Relaxed structures from a DFT study of Cl substituting for Cu at the (211) twin boundary in θ-CuAl2

They can include metastable forms and reference structures, such as a clean host or a free molecule. Learned potentials proposed many of the starting structures, and made any amorphous part.

A periodic cell (Al96ClCu47), relaxed in r2SCAN with the first 24 atoms held:
144
Lattice="6.8402 -4.8015 0 1.689 9.603 0 0 0 28.1067" pbc="T T T"
Cu 1.464 2.077 0.713
Cu 2.308 6.878 0.713
Al 4.456 -0.753 1.02
Al 5.3 4.048 1.02
Al 5.98 -3.622 1.318
Al 6.825 1.18 1.318
Al 1.536 -0.371 1.495
Al 2.381 4.43 1.495
Al 3.8 1.877 1.702
Al 4.644 6.678 1.702
Cu 6.787 -1.255 1.821
Cu 7.631 3.546 1.821
Cu 1.587 2.341 26.371
Cu 2.431 7.142 26.371
Al 5.429 0.671 26.752
Al 6.273 5.473 26.752
Al 0.71 0.084 27.033
Al 1.554 4.885 27.033
Al 2.979 -1.721 27.088
Al 3.823 3.08 27.088
Al 6.177 -1.979 27.387
Al 7.022 2.823 27.387
Cu 3.087 0.707 27.653
Cu 3.932 5.509 27.653
Cu 5.318 0.295 3.049
Cu 6.162 5.098 3.048
Al 1.447 2.049 3.254
Al 2.29 6.852 3.257
Al 5.299 -2.19 3.694
Al 2.999 -0.572 3.671
Al 6.141 2.614 3.693
Al 3.843 4.227 3.667
Al 7.623 -0.09 3.992
Al 8.466 4.713 3.993
Cu 3.791 1.757 4.227
Cu 4.636 6.561 4.226
Cu 2.276 3.215 5.381
Cu 3.12 8.019 5.384
Al 5.279 0.221 5.591
Al 6.123 5.025 5.593
Al 6.782 -2.434 5.91
Al 7.626 2.369 5.908
Al 2.284 0.752 6.039
Al 3.127 5.552 6.028
Al 3.782 -1.891 6.327
Al 4.629 2.907 6.32
Cu 7.619 -0.108 6.533
Cu 8.461 4.696 6.532
Cu 5.271 -3.433 7.7
Cu 6.119 1.368 7.695
Al 2.26 3.144 7.923
Al 3.107 7.954 7.929
Al 6.094 -1.105 8.315
Al 3.769 0.513 8.262
Al 6.941 3.695 8.315
Al 4.614 5.316 8.254
Al 0.771 1.021 8.656
Al 1.62 5.823 8.65
Cu 3.755 -1.955 8.864
Cu 4.603 2.844 8.851
Cu 3.106 4.29 10.042
Cu 2.261 -0.509 10.064
Al 5.243 -3.475 10.222
Al 6.099 1.324 10.22
Al 0.762 3.422 10.506
Al 1.625 8.216 10.495
Al 3.129 1.816 10.693
Al 3.986 6.621 10.72
Al 4.591 -0.775 10.979
Al 5.43 4.014 10.97
Cu 0.748 0.951 11.197
Cu 1.613 5.743 11.194
Cu 6.037 -2.322 12.274
Cu 6.931 2.49 12.257
Al 2.236 -0.609 12.632
Al 3.066 4.141 12.588
Al 7.728 4.768 12.849
Al 6.944 -0.054 12.879
Al 4.691 1.771 12.92
Al 5.458 6.587 13.052
Al 1.444 2.001 13.284
Al 2.349 6.825 13.276
Cu 4.571 -0.645 13.537
Cu 5.366 4.159 13.521
Cu 6.248 -1.937 14.712
Cu 7.082 2.934 14.668
Al 3.247 0.879 15.011
Al 1.848 3.776 15.165
Al 4.018 5.565 15.153
Al 2.568 8.618 15.213
Al 6.127 0.544 15.402
Al 7.067 5.335 15.434
Al 3.877 -1.811 15.696
Al 4.771 3.035 15.735
Cu 1.705 6.184 15.714
Cu 0.997 1.483 15.878
Cu 2.394 -0.237 17.01
Al 7.175 2.902 17.228
Al 6.205 -2.029 17.277
Al 3.239 7.141 17.547
Al 4.667 0.667 17.664
Al 5.644 5.421 17.652
Al 7.329 0.282 17.856
Al 2.379 2.045 17.885
Al 0.097 0.181 18.026
Cl 2.656 4.409 18.003
Cu 3.893 -1.703 18.247
Cu 4.891 3.072 18.275
Cu 5.43 -3.167 19.455
Cu 6.331 1.641 19.532
Al 2.406 -0.207 19.651
Al 1.859 7.23 19.923
Al 5.445 -0.697 20.065
Al 0.889 2.434 20.077
Al 6.257 4.096 20.133
Al 3.517 4.65 20.119
Al 3.947 1.893 20.417
Al 4.825 6.845 20.396
Cu 0.065 0.101 20.61
Cu 0.93 4.946 20.698
Cu 2.394 3.415 21.84
Cu 3.266 8.26 21.799
Al 5.437 -3.131 22.02
Al 6.268 1.677 22.065
Al 3.941 -0.495 22.337
Al 1.578 1.101 22.44
Al 4.814 4.267 22.471
Al 2.441 5.931 22.463
Al 6.902 -1 22.786
Al 7.769 3.812 22.771
Cu 3.921 1.956 22.984
Cu 4.782 6.781 22.962
Cu 5.402 0.524 24.189
Cu 6.263 5.349 24.19
Al 2.429 3.5 24.347
Al 3.273 8.297 24.33
Al 6.902 -3.393 24.615
Al 7.737 1.407 24.625
Al 4.533 -1.791 24.824
Al 5.387 2.995 24.852
Al 3.073 0.798 25.102
Al 3.922 5.611 25.093
Cu 6.912 -0.912 25.322
Cu 7.761 3.891 25.316

A periodic cell (Al96ClCu47), relaxed in r2SCAN with the first 24 atoms held:
144
Lattice="6.8402 -4.8015 0 1.689 9.603 0 0 0 28.1067" pbc="T T T"
Cu 1.464 2.077 0.713
Cu 2.308 6.878 0.713
Al 4.456 -0.753 1.02
Al 5.3 4.048 1.02
Al 5.98 -3.622 1.318
Al 6.825 1.18 1.318
Al 1.536 -0.371 1.495
Al 2.381 4.43 1.495
Al 3.8 1.877 1.702
Al 4.644 6.678 1.702
Cu 6.787 -1.255 1.821
Cu 7.631 3.546 1.821
Cu 1.587 2.341 26.371
Cu 2.431 7.142 26.371
Al 5.429 0.671 26.752
Al 6.273 5.473 26.752
Al 0.71 0.084 27.033
Al 1.554 4.885 27.033
Al 2.979 -1.721 27.088
Al 3.823 3.08 27.088
Al 6.177 -1.979 27.387
Al 7.022 2.823 27.387
Cu 3.087 0.707 27.653
Cu 3.932 5.509 27.653
Cu 5.321 0.27 3.05
Cu 6.169 5.077 3.054
Al 1.442 2.019 3.244
Al 2.289 6.824 3.255
Al 5.301 -2.214 3.7
Al 2.996 -0.623 3.665
Al 6.146 2.587 3.693
Al 3.847 4.187 3.66
Al 7.634 -0.126 3.987
Al 8.475 4.679 4.009
Cu 3.793 1.706 4.223
Cu 4.64 6.517 4.231
Cu 2.28 3.149 5.366
Cu 3.12 7.957 5.392
Al 5.283 0.138 5.573
Al 6.127 4.975 5.598
Al 6.782 -2.521 5.915
Al 7.637 2.287 5.898
Al 2.276 0.682 6.02
Al 3.131 5.488 6.02
Al 4.649 2.833 6.295
Al 3.782 -1.973 6.354
Cu 7.633 -0.202 6.52
Cu 8.462 4.618 6.558
Cu 5.272 -3.528 7.74
Cu 6.142 1.256 7.662
Al 2.269 3.041 7.902
Al 3.11 7.859 7.947
Al 3.767 0.375 8.204
Al 4.626 5.217 8.236
Al 6.089 -1.197 8.293
Al 6.977 3.571 8.319
Al 1.661 5.704 8.645
Al 0.764 0.928 8.696
Cu 4.616 2.703 8.783
Cu 3.761 -2.058 8.918
Cu 3.163 4.191 10.014
Cu 2.242 -0.631 10.105
Al 6.19 1.143 10.175
Al 5.232 -3.571 10.308
Al 3.05 1.699 10.495
Al 0.696 3.309 10.466
Al 1.652 8.076 10.527
Al 5.577 3.784 10.797
Al 4.031 6.473 10.789
Al 4.592 -0.859 11.019
Cu 0.741 0.88 11.264
Cu 1.677 5.601 11.256
Cu 6.965 2.344 12.304
Cu 5.976 -2.439 12.393
Al 2.714 3.622 12.367
Al 4.715 1.548 12.572
Al 2.215 -0.577 12.699
Al 7.663 4.63 12.886
Al 7.01 -0.185 12.951
Al 5.406 6.772 13.175
Al 2.348 6.831 13.358
Al 1.24 1.826 13.535
Cu 4.578 -0.577 13.613
Cl 4.505 4.217 13.61
Cu 6.262 -1.822 14.839
Cu 7.109 2.993 14.759
Al 3.285 1.006 15.065
Al 6.174 0.678 15.45
Al 4.126 5.948 15.362
Al 2.611 8.611 15.361
Al 1.709 3.748 15.465
Al 7.112 5.394 15.538
Al 4.002 -1.571 15.824
Al 4.79 3.034 15.947
Cu 1.777 6.207 15.874
Cu 0.93 1.427 15.997
Cu 2.426 -0.122 17.15
Cu 3.251 4.646 17.171
Al 7.143 2.896 17.345
Al 6.285 -1.889 17.401
Al 4.774 0.697 17.741
Al 2.43 2.333 17.848
Al 5.592 5.477 17.765
Al 3.248 7.158 17.815
Al 0.085 0.221 18.082
Al 0.944 5.038 18.092
Cu 3.925 -1.63 18.33
Cu 4.773 3.168 18.403
Cu 5.427 -3.095 19.502
Cu 6.294 1.697 19.509
Al 2.424 -0.113 19.702
Al 3.26 4.686 19.722
Al 0.923 2.541 20.04
Al 1.772 7.327 20.031
Al 5.426 -0.628 20.138
Al 6.268 4.165 20.169
Al 4.762 6.804 20.431
Al 3.93 1.995 20.461
Cu 0.081 0.203 20.632
Cu 0.929 5.003 20.666
Cu 2.423 3.524 21.836
Cu 3.268 8.33 21.813
Al 5.428 -3.069 22.051
Al 6.276 1.728 22.064
Al 3.924 -0.436 22.369
Al 1.59 1.195 22.428
Al 4.762 4.365 22.391
Al 2.442 5.999 22.433
Al 6.915 -0.945 22.779
Al 7.762 3.867 22.77
Cu 3.928 2.031 22.986
Cu 4.774 6.837 22.976
Cu 5.409 0.571 24.184
Cu 6.257 5.379 24.183
Al 3.265 8.335 24.346
Al 2.421 3.533 24.356
Al 6.9 -3.37 24.617
Al 7.741 1.433 24.616
Al 4.537 -1.757 24.832
Al 5.382 3.045 24.835
Al 3.081 0.832 25.092
Al 3.926 5.636 25.09
Cu 6.91 -0.89 25.323
Cu 7.755 3.911 25.32

A slab (Al96ClCu47), relaxed in r2SCAN with the first 24 atoms held:
144
Lattice="6.8402 -4.8015 0 1.689 9.603 0 0 0 39.64" pbc="T T F"
Cu 1.571 2.317 17.955
Cu 2.416 7.118 17.955
Al 5.417 0.649 18.338
Al 6.262 5.45 18.338
Al 0.703 0.057 18.611
Al 1.547 4.858 18.611
Al 2.96 -1.743 18.666
Al 3.805 3.059 18.666
Al 6.166 -2.003 18.966
Al 7.01 2.799 18.966
Cu 3.075 0.682 19.226
Cu 3.92 5.484 19.226
Cu 1.445 2.041 20.403
Cu 2.289 6.843 20.403
Al 4.431 -0.789 20.708
Al 5.276 4.013 20.708
Al 5.963 -3.666 20.989
Al 6.808 1.135 20.989
Al 1.511 -0.405 21.178
Al 2.356 4.396 21.178
Al 3.778 1.839 21.382
Al 4.623 6.64 21.382
Cu 6.763 -1.296 21.505
Cu 7.607 3.505 21.505
Cu 6.272 -1.971 6.48
Cu 7.116 2.83 6.479
Al 3.359 1.131 6.888
Al 4.205 5.933 6.889
Al 6.204 0.479 6.984
Al 7.048 5.28 6.984
Al 1.705 3.537 7.057
Al 2.55 8.339 7.056
Al 4.052 -1.52 7.247
Al 4.896 3.28 7.248
Cu 0.912 1.222 7.475
Cu 1.756 6.024 7.474
Cu 2.389 -0.256 8.722
Cu 3.234 4.546 8.722
Al 6.266 -2.079 8.97
Al 7.11 2.722 8.97
Al 4.765 0.571 9.302
Al 5.61 5.372 9.303
Al 2.396 2.205 9.427
Al 3.24 7.007 9.427
Al 0.068 0.077 9.656
Al 0.913 4.879 9.656
Cu 3.916 -1.744 9.848
Cu 4.76 3.058 9.849
Cu 5.396 -3.216 11.073
Cu 6.24 1.585 11.073
Al 2.408 -0.235 11.27
Al 3.253 4.566 11.271
Al 0.891 2.428 11.593
Al 1.736 7.229 11.593
Al 5.387 -0.744 11.687
Al 6.231 4.057 11.688
Al 3.903 1.907 11.993
Al 4.747 6.708 11.993
Cu 0.053 0.098 12.219
Cu 0.897 4.899 12.219
Cu 2.397 3.428 13.383
Cu 3.241 8.23 13.383
Al 5.398 -3.16 13.617
Al 6.243 1.642 13.617
Al 3.895 -0.514 13.932
Al 4.739 4.288 13.932
Al 1.565 1.105 14.002
Al 2.41 5.906 14
Al 6.889 -1.026 14.345
Al 7.732 3.776 14.345
Cu 3.903 1.957 14.553
Cu 4.747 6.759 14.553
Cu 5.386 0.509 15.749
Cu 6.231 5.311 15.749
Al 2.401 3.474 15.912
Al 3.244 8.276 15.912
Al 6.878 -3.412 16.194
Al 7.722 1.39 16.193
Al 4.513 -1.814 16.407
Al 5.358 2.987 16.406
Al 3.058 0.781 16.673
Al 3.902 5.583 16.673
Cu 6.894 -0.93 16.896
Cu 7.738 3.872 16.896
Cu 5.305 0.256 22.736
Cu 6.149 5.056 22.74
Al 1.436 2.016 22.945
Al 2.281 6.812 22.946
Al 5.29 -2.23 23.384
Al 2.984 -0.616 23.354
Al 6.133 2.566 23.383
Al 3.824 4.19 23.354
Al 7.612 -0.126 23.689
Al 8.459 4.674 23.688
Cu 3.781 1.713 23.921
Cu 4.631 6.515 23.923
Cu 2.273 3.179 25.081
Cu 3.119 7.977 25.078
Al 5.274 0.172 25.288
Al 6.119 4.98 25.296
Al 6.775 -2.472 25.618
Al 7.62 2.322 25.614
Al 2.274 0.709 25.731
Al 3.125 5.512 25.734
Al 3.773 -1.95 26.039
Al 4.624 2.855 26.026
Cu 7.614 -0.15 26.245
Cu 8.46 4.66 26.225
Cu 5.276 -3.474 27.426
Cu 6.103 1.31 27.415
Al 2.273 3.132 27.631
Al 3.113 7.937 27.635
Al 3.759 0.461 27.953
Al 6.925 3.65 27.976
Al 4.614 5.288 27.974
Al 6.113 -1.152 28.06
Al 0.779 0.984 28.371
Al 1.617 5.809 28.368
Cu 3.761 -2.005 28.603
Cu 4.61 2.812 28.572
Cu 2.261 -0.54 29.8
Cu 3.11 4.31 29.75
Al 5.292 -3.491 29.975
Al 6.132 1.321 29.966
Al 1.563 8.246 30.124
Al 3.049 1.802 30.238
Al 0.753 3.454 30.245
Al 3.977 6.59 30.436
Al 4.647 -0.824 30.67
Al 5.425 3.957 30.719
Cu 0.753 0.956 30.956
Cu 1.613 5.809 30.963
Cu 6.853 2.509 32.136
Cu 6.131 -2.334 32.225
Al 3.246 4.407 32.312
Al 2.465 -0.272 32.415
Al 7.468 4.836 32.438
Al 4.55 1.686 32.46
Al 6.93 0.016 32.592
Al 5.407 6.722 32.676
Al 2.386 7.445 32.653
Al 1.75 2.331 32.771
Cu 4.688 -0.662 33.191
Cl 4.151 5.405 34.27

A slab (Al96ClCu47), relaxed in r2SCAN with the first 24 atoms held:
144
Lattice="6.8402 -4.8015 0 1.689 9.603 0 0 0 39.64" pbc="T T F"
Cu 1.571 2.317 17.955
Cu 2.416 7.118 17.955
Al 5.417 0.649 18.338
Al 6.262 5.45 18.338
Al 0.703 0.057 18.611
Al 1.547 4.858 18.611
Al 2.96 -1.743 18.666
Al 3.805 3.059 18.666
Al 6.166 -2.003 18.966
Al 7.01 2.799 18.966
Cu 3.075 0.682 19.226
Cu 3.92 5.484 19.226
Cu 1.445 2.041 20.403
Cu 2.289 6.843 20.403
Al 4.431 -0.789 20.708
Al 5.276 4.013 20.708
Al 5.963 -3.666 20.989
Al 6.808 1.135 20.989
Al 1.511 -0.405 21.178
Al 2.356 4.396 21.178
Al 3.778 1.839 21.382
Al 4.623 6.64 21.382
Cu 6.763 -1.296 21.505
Cu 7.607 3.505 21.505
Cu 6.271 -1.974 6.478
Cu 7.116 2.827 6.478
Al 3.359 1.127 6.885
Al 4.204 5.93 6.886
Al 6.203 0.475 6.983
Al 7.047 5.277 6.982
Al 1.705 3.534 7.054
Al 2.55 8.336 7.055
Al 4.051 -1.524 7.246
Al 4.896 3.277 7.246
Cu 0.911 1.219 7.473
Cu 1.756 6.021 7.473
Cu 2.389 -0.258 8.721
Cu 3.234 4.543 8.72
Al 6.266 -2.082 8.968
Al 7.11 2.72 8.969
Al 4.765 0.568 9.301
Al 5.609 5.37 9.301
Al 2.396 2.202 9.425
Al 3.24 7.004 9.425
Al 0.068 0.075 9.655
Al 0.913 4.876 9.655
Cu 3.915 -1.747 9.847
Cu 4.76 3.055 9.848
Cu 5.395 -3.219 11.071
Cu 6.24 1.583 11.072
Al 2.409 -0.238 11.269
Al 3.253 4.564 11.269
Al 0.891 2.426 11.591
Al 1.736 7.227 11.591
Al 5.387 -0.747 11.686
Al 6.231 4.055 11.686
Al 3.902 1.905 11.992
Al 4.747 6.706 11.992
Cu 0.053 0.095 12.217
Cu 0.897 4.897 12.218
Cu 2.396 3.427 13.382
Cu 3.241 8.228 13.383
Al 5.398 -3.162 13.615
Al 6.242 1.64 13.616
Al 3.896 -0.515 13.931
Al 4.739 4.287 13.93
Al 1.565 1.103 13.999
Al 2.41 5.905 14
Al 6.888 -1.028 14.345
Al 7.733 3.775 14.345
Cu 3.902 1.957 14.552
Cu 4.747 6.758 14.553
Cu 5.386 0.509 15.748
Cu 6.231 5.31 15.748
Al 2.401 3.474 15.912
Al 3.245 8.275 15.913
Al 6.878 -3.412 16.193
Al 7.722 1.39 16.193
Al 4.512 -1.815 16.407
Al 5.357 2.987 16.405
Al 3.058 0.781 16.673
Al 3.904 5.582 16.673
Cu 6.894 -0.93 16.895
Cu 7.738 3.871 16.896
Cu 5.307 0.254 22.738
Cu 6.151 5.055 22.742
Al 1.438 2.012 22.946
Al 2.282 6.812 22.943
Al 5.29 -2.233 23.384
Al 2.984 -0.62 23.352
Al 6.135 2.568 23.383
Al 3.825 4.184 23.353
Al 7.618 -0.13 23.692
Al 8.461 4.67 23.688
Cu 3.785 1.709 23.92
Cu 4.629 6.509 23.927
Cu 2.281 3.17 25.083
Cu 3.117 7.968 25.077
Al 5.277 0.173 25.292
Al 6.122 4.963 25.297
Al 6.777 -2.482 25.61
Al 7.623 2.315 25.615
Al 2.283 0.704 25.727
Al 3.128 5.501 25.742
Al 3.78 -1.955 26.028
Al 4.626 2.842 26.044
Cu 7.617 -0.161 26.238
Cu 8.472 4.65 26.233
Cu 5.276 -3.5 27.416
Cu 6.116 1.312 27.414
Al 2.296 3.118 27.642
Al 3.118 7.93 27.644
Al 6.106 -1.166 28.029
Al 3.771 0.47 27.953
Al 6.954 3.638 28.018
Al 4.619 5.248 27.961
Al 0.784 0.982 28.367
Al 1.63 5.774 28.35
Cu 3.77 -2.016 28.558
Cu 4.635 2.791 28.625
Cu 2.299 -0.515 29.78
Cu 3.132 4.255 29.796
Al 5.264 -3.578 29.976
Al 6.13 1.259 29.965
Al 0.777 3.392 30.185
Al 1.607 8.221 30.175
Al 3.937 6.591 30.291
Al 3.216 1.759 30.421
Al 4.645 -0.913 30.646
Cu 0.779 0.953 30.927
Al 5.406 3.908 30.865
Cu 1.593 5.755 30.879
Cu 6.926 2.423 32.113
Cu 6.107 -2.421 32.176
Al 2.42 -0.287 32.391
Al 3.292 4.603 32.419
Al 6.852 -0.033 32.533
Al 7.625 4.716 32.507
Al 5.374 6.469 32.576
Al 1.749 2.436 32.699
Al 2.527 7.188 32.739
Al 4.617 1.684 32.992
Cu 4.617 -0.819 33.131
Cl 4.564 2.485 35.008

A slab (Al96ClCu47), relaxed in r2SCAN with the first 24 atoms held:
144
Lattice="6.8402 -4.8015 0 1.689 9.603 0 0 0 39.64" pbc="T T F"
Cu 1.571 2.317 17.955
Cu 2.416 7.118 17.955
Al 5.417 0.649 18.338
Al 6.262 5.45 18.338
Al 0.703 0.057 18.611
Al 1.547 4.858 18.611
Al 2.96 -1.743 18.666
Al 3.805 3.059 18.666
Al 6.166 -2.003 18.966
Al 7.01 2.799 18.966
Cu 3.075 0.682 19.226
Cu 3.92 5.484 19.226
Cu 1.445 2.041 20.403
Cu 2.289 6.843 20.403
Al 4.431 -0.789 20.708
Al 5.276 4.013 20.708
Al 5.963 -3.666 20.989
Al 6.808 1.135 20.989
Al 1.511 -0.405 21.178
Al 2.356 4.396 21.178
Al 3.778 1.839 21.382
Al 4.623 6.64 21.382
Cu 6.763 -1.296 21.505
Cu 7.607 3.505 21.505
Cu 6.272 -1.974 6.479
Cu 7.116 2.827 6.478
Al 3.36 1.128 6.886
Al 4.204 5.93 6.886
Al 6.203 0.476 6.982
Al 7.048 5.277 6.984
Al 1.706 3.534 7.054
Al 2.549 8.336 7.056
Al 4.052 -1.523 7.246
Al 4.896 3.278 7.246
Cu 0.911 1.22 7.474
Cu 1.756 6.021 7.472
Cu 2.389 -0.258 8.721
Cu 3.234 4.544 8.72
Al 6.266 -2.081 8.969
Al 7.11 2.72 8.969
Al 4.765 0.568 9.301
Al 5.609 5.37 9.301
Al 2.396 2.203 9.425
Al 3.241 7.004 9.425
Al 0.068 0.075 9.655
Al 0.913 4.877 9.655
Cu 3.916 -1.746 9.848
Cu 4.76 3.055 9.848
Cu 5.395 -3.218 11.072
Cu 6.24 1.584 11.072
Al 2.409 -0.237 11.27
Al 3.253 4.565 11.268
Al 0.891 2.426 11.591
Al 1.736 7.228 11.591
Al 5.386 -0.746 11.687
Al 6.231 4.056 11.686
Al 3.903 1.905 11.992
Al 4.746 6.706 11.992
Cu 0.053 0.096 12.217
Cu 0.897 4.897 12.218
Cu 2.397 3.427 13.382
Cu 3.241 8.228 13.383
Al 5.399 -3.161 13.616
Al 6.243 1.641 13.616
Al 3.895 -0.514 13.932
Al 4.739 4.287 13.932
Al 1.565 1.104 13.999
Al 2.41 5.904 14
Al 6.888 -1.026 14.345
Al 7.733 3.775 14.345
Cu 3.903 1.957 14.552
Cu 4.748 6.758 14.552
Cu 5.386 0.51 15.749
Cu 6.231 5.311 15.749
Al 2.401 3.474 15.912
Al 3.245 8.276 15.913
Al 6.879 -3.412 16.192
Al 7.723 1.389 16.192
Al 4.513 -1.814 16.407
Al 5.357 2.987 16.406
Al 3.058 0.781 16.672
Al 3.904 5.582 16.673
Cu 6.894 -0.93 16.895
Cu 7.738 3.871 16.896
Cu 5.307 0.253 22.734
Cu 6.152 5.054 22.742
Al 1.437 2.011 22.947
Al 2.281 6.814 22.946
Al 3.825 4.186 23.35
Al 5.29 -2.233 23.384
Al 2.985 -0.62 23.352
Al 6.138 2.566 23.385
Al 7.616 -0.127 23.694
Al 8.463 4.67 23.689
Cu 3.788 1.71 23.922
Cu 4.628 6.509 23.926
Cu 2.28 3.173 25.076
Cu 3.118 7.972 25.083
Al 5.283 0.169 25.289
Al 6.13 4.97 25.297
Al 6.777 -2.485 25.608
Al 7.624 2.315 25.613
Al 2.28 0.707 25.722
Al 3.13 5.505 25.743
Al 3.788 -1.956 26.024
Al 4.638 2.841 26.029
Cu 7.623 -0.165 26.248
Cu 8.472 4.646 26.243
Cu 5.289 -3.502 27.426
Cu 6.135 1.309 27.422
Al 2.303 3.11 27.637
Al 3.116 7.914 27.638
Al 3.786 0.451 27.919
Al 6.122 -1.174 28.038
Al 4.636 5.246 27.959
Al 6.977 3.635 28.055
Al 0.786 0.978 28.389
Al 1.648 5.761 28.36
Cu 3.78 -2.017 28.55
Cu 4.649 2.795 28.579
Cu 2.275 -0.55 29.744
Cu 3.168 4.241 29.801
Al 5.298 -3.541 29.997
Al 6.152 1.296 29.971
Al 3.112 1.743 30.238
Al 0.781 3.38 30.203
Al 3.956 6.582 30.298
Al 1.607 8.218 30.284
Al 4.651 -0.881 30.637
Al 5.509 3.94 30.822
Cu 1.618 5.709 30.883
Cu 0.785 0.911 30.99
Cu 6.977 2.437 32.134
Cu 6.148 -2.404 32.161
Al 2.413 -0.442 32.328
Al 3.405 4.516 32.411
Al 4.621 1.571 32.469
Al 6.927 -0.054 32.572
Al 5.445 6.452 32.552
Al 1.863 2.358 32.678
Al 2.576 7.029 32.777
Al 7.82 4.707 32.861
Cu 4.648 -0.812 33.13
Cl 8.059 4.797 35.012

A slab (Al96ClCu47), relaxed in r2SCAN with the first 24 atoms held:
144
Lattice="6.8402 -4.8015 0 1.689 9.603 0 0 0 39.64" pbc="T T F"
Cu 1.571 2.317 17.955
Cu 2.416 7.118 17.955
Al 5.417 0.649 18.338
Al 6.262 5.45 18.338
Al 0.703 0.057 18.611
Al 1.547 4.858 18.611
Al 2.96 -1.743 18.666
Al 3.805 3.059 18.666
Al 6.166 -2.003 18.966
Al 7.01 2.799 18.966
Cu 3.075 0.682 19.226
Cu 3.92 5.484 19.226
Cu 1.445 2.041 20.403
Cu 2.289 6.843 20.403
Al 4.431 -0.789 20.708
Al 5.276 4.013 20.708
Al 5.963 -3.666 20.989
Al 6.808 1.135 20.989
Al 1.511 -0.405 21.178
Al 2.356 4.396 21.178
Al 3.778 1.839 21.382
Al 4.623 6.64 21.382
Cu 6.763 -1.296 21.505
Cu 7.607 3.505 21.505
Cl 3.076 4.557 4.828
Cu 6.301 -1.959 6.496
Cu 7.136 2.843 6.516
Al 4.015 5.761 6.637
Al 1.849 3.574 6.736
Al 3.43 0.978 6.852
Al 6.237 0.445 7.021
Al 7.091 5.272 6.982
Al 2.603 8.308 7.034
Al 3.972 -1.774 7.224
Cu 0.991 1.246 7.415
Al 4.931 3.147 7.367
Cu 1.704 6.044 7.598
Cu 3.234 4.503 8.637
Cu 2.413 -0.289 8.71
Al 6.253 -2.113 8.956
Al 7.129 2.737 9.044
Al 4.762 0.557 9.32
Al 5.605 5.359 9.273
Al 2.399 2.202 9.356
Al 3.251 6.973 9.423
Al 0.1 0.098 9.633
Al 0.898 4.85 9.669
Cu 3.909 -1.785 9.842
Cu 4.757 3.055 9.89
Cu 5.404 -3.232 11.075
Cu 6.231 1.571 11.104
Al 3.245 4.564 11.235
Al 2.409 -0.256 11.257
Al 0.906 2.413 11.568
Al 1.743 7.215 11.597
Al 5.392 -0.77 11.684
Al 6.231 4.059 11.699
Al 3.889 1.892 11.989
Al 4.743 6.682 11.988
Cu 0.061 0.092 12.217
Cu 0.902 4.887 12.22
Cu 2.4 3.419 13.372
Cu 3.242 8.224 13.38
Al 5.401 -3.165 13.612
Al 6.245 1.641 13.623
Al 3.898 -0.517 13.926
Al 4.741 4.285 13.942
Al 1.565 1.101 14
Al 2.412 5.898 14.004
Al 6.892 -1.031 14.345
Al 7.734 3.775 14.347
Cu 3.9 1.953 14.547
Cu 4.749 6.758 14.549
Cu 5.385 0.51 15.746
Cu 6.233 5.314 15.751
Al 2.4 3.468 15.909
Al 3.243 8.274 15.91
Al 6.879 -3.412 16.192
Al 7.722 1.392 16.191
Al 4.512 -1.815 16.409
Al 5.357 2.988 16.403
Al 3.058 0.78 16.672
Al 3.901 5.581 16.669
Cu 6.894 -0.929 16.893
Cu 7.738 3.872 16.898
Cu 5.307 0.254 22.738
Cu 6.15 5.054 22.74
Al 1.436 2.013 22.946
Al 2.282 6.812 22.946
Al 5.289 -2.233 23.383
Al 2.984 -0.619 23.351
Al 6.135 2.568 23.386
Al 3.824 4.186 23.353
Al 7.617 -0.127 23.693
Al 8.46 4.67 23.689
Cu 3.785 1.711 23.922
Cu 4.63 6.51 23.925
Cu 2.276 3.173 25.081
Cu 3.119 7.972 25.079
Al 5.28 0.168 25.291
Al 6.125 4.971 25.296
Al 6.773 -2.48 25.611
Al 7.624 2.316 25.619
Al 2.276 0.707 25.724
Al 3.127 5.507 25.74
Al 3.783 -1.957 26.031
Al 4.63 2.847 26.032
Cu 7.622 -0.159 26.248
Cu 8.466 4.65 26.236
Cu 5.28 -3.497 27.428
Cu 6.12 1.309 27.418
Al 2.293 3.127 27.645
Al 3.114 7.918 27.637
Al 3.78 0.453 27.924
Al 6.115 -1.166 28.043
Al 6.958 3.639 28.03
Al 4.617 5.264 27.973
Al 0.781 0.983 28.372
Al 1.631 5.776 28.373
Cu 3.778 -2.016 28.574
Cu 4.634 2.807 28.585
Cu 2.273 -0.541 29.749
Cu 3.142 4.269 29.818
Al 5.29 -3.535 30
Al 6.125 1.285 29.972
Al 3.091 1.759 30.231
Al 0.761 3.41 30.214
Al 1.6 8.211 30.207
Al 3.946 6.604 30.339
Al 4.631 -0.89 30.673
Al 5.452 3.936 30.792
Cu 1.59 5.75 30.912
Cu 0.777 0.941 30.95
Cu 6.158 -2.401 32.232
Cu 6.897 2.436 32.152
Al 2.387 -0.398 32.352
Al 3.379 4.609 32.434
Al 4.571 1.574 32.473
Al 7.616 4.726 32.517
Al 6.897 -0.039 32.587
Al 5.401 6.508 32.621
Al 1.873 2.397 32.666
Al 2.472 7.142 32.805
Cu 4.623 -0.796 33.157
